Relaxed structures: I-42m Cu2ZnGeSe4(001) on Fm-3m MgSe(100)

1 cell of Cu2ZnGeSe4(001) on 2 of MgSe(100), with [100] along [001]; the film is strained by −2.0% and −2.0% in the plane and +2.5% along its normal. The learned potential PET-MAD placed the film on the substrate, for up to three pairs of terminations. DFT then relaxed up to 6 Å on each side of the interface, with the rest of the substrate held and the rest of the film rigid, and the same atoms of each slab alone.

The interface (8 Cu, 4 Ge, 14 Mg, 30 Se and 4 Zn atoms), relaxed in r2SCAN+rVV10:
60
Lattice="3.8544 3.8544 0 -3.8544 3.8544 0 0 0 53.76" pbc="T T F"
Se -1.921 5.774 7.131
Se 1.934 5.774 7.131
Mg -3.849 3.851 7.344
Mg 0.005 3.851 7.344
Mg -1.926 1.928 9.867
Mg 1.928 1.928 9.867
Se -0.002 3.852 9.974
Se -0.002 7.706 9.974
Mg 0 0 12.662
Se -1.927 1.927 12.662
Se 1.927 1.927 12.662
Mg 0 3.854 12.662
Se 0 0 15.387
Mg -1.927 1.927 15.387
Mg 1.927 1.927 15.387
Se 0 3.854 15.387
Mg 0 0 18.113
Se -1.927 1.927 18.113
Se 1.927 1.927 18.113
Mg 0 3.854 18.113
Se -0.005 3.881 20.824
Se 0.012 7.677 20.824
Mg -1.88 1.915 20.863
Mg 1.887 1.935 20.863
Mg -0.03 3.971 23.498
Mg 0.039 7.584 23.495
Se -1.885 1.899 23.579
Se 1.895 1.948 23.578
Cu 0.007 1.92 25.283
Se -0.017 3.999 26.382
Se 0.033 7.549 26.382
Ge -1.919 3.846 27.812
Zn 1.935 3.846 27.834
Se -1.909 1.957 29.287
Se -1.929 5.734 29.287
Cu 0.008 1.914 30.676
Cu 0.009 5.771 30.656
Se 0.04 3.844 32.046
Se 3.83 3.842 32.049
Zn -1.918 3.839 33.516
Ge 1.935 3.84 33.515
Se 1.934 1.945 34.981
Se 1.937 5.735 34.982
Cu 0.008 1.917 36.369
Cu 0.008 5.768 36.369
Se -3.814 3.844 37.753
Se -0.024 3.842 37.756
Ge -1.92 3.84 39.222
Zn 1.936 3.839 39.223
Se -1.921 1.945 40.688
Se -1.918 5.735 40.689
Cu 0.008 1.914 42.076
Cu 0.007 5.772 42.076
Se 0.026 3.855 43.454
Se -0.013 7.685 43.458
Ge 1.932 3.842 44.915
Zn -1.919 3.841 44.985
Se -1.657 1.839 46.411
Se 1.668 1.987 46.413
Cu 0.006 5.766 46.633

The strained slab of I-42m Cu2ZnGeSe4(001) alone (8 Cu, 4 Ge, 16 Se and 4 Zn atoms), relaxed in r2SCAN+rVV10:
32
Lattice="3.8544 3.8544 0 -3.8544 3.8544 0 0 0 33.6" pbc="T T F"
Cu 0.007 1.913 6.534
Se -0.07 4.109 6.747
Se 0.085 7.426 6.748
Zn 1.935 3.839 8.188
Ge -1.919 3.84 8.265
Se -1.9 1.928 9.717
Se -1.938 5.75 9.717
Cu 0.008 1.907 11.113
Cu 0.008 5.764 11.081
Se 0.038 3.837 12.481
Se 3.829 3.834 12.485
Zn -1.92 3.831 13.951
Ge 1.933 3.833 13.95
Se 1.932 1.938 15.416
Se 1.935 5.727 15.417
Cu 0.006 1.91 16.804
Cu 0.006 5.761 16.804
Se -3.816 3.837 18.189
Se -0.026 3.834 18.192
Ge -1.921 3.833 19.657
Zn 1.934 3.831 19.658
Se -1.923 1.938 21.124
Se -1.919 5.727 21.125
Cu 0.006 1.906 22.512
Cu 0.006 5.764 22.512
Se 0.024 3.848 23.89
Se -0.015 7.678 23.893
Zn -1.92 3.833 25.421
Ge 1.93 3.834 25.35
Se -1.659 1.832 26.846
Se 1.666 1.98 26.849
Cu 0.005 5.759 27.069
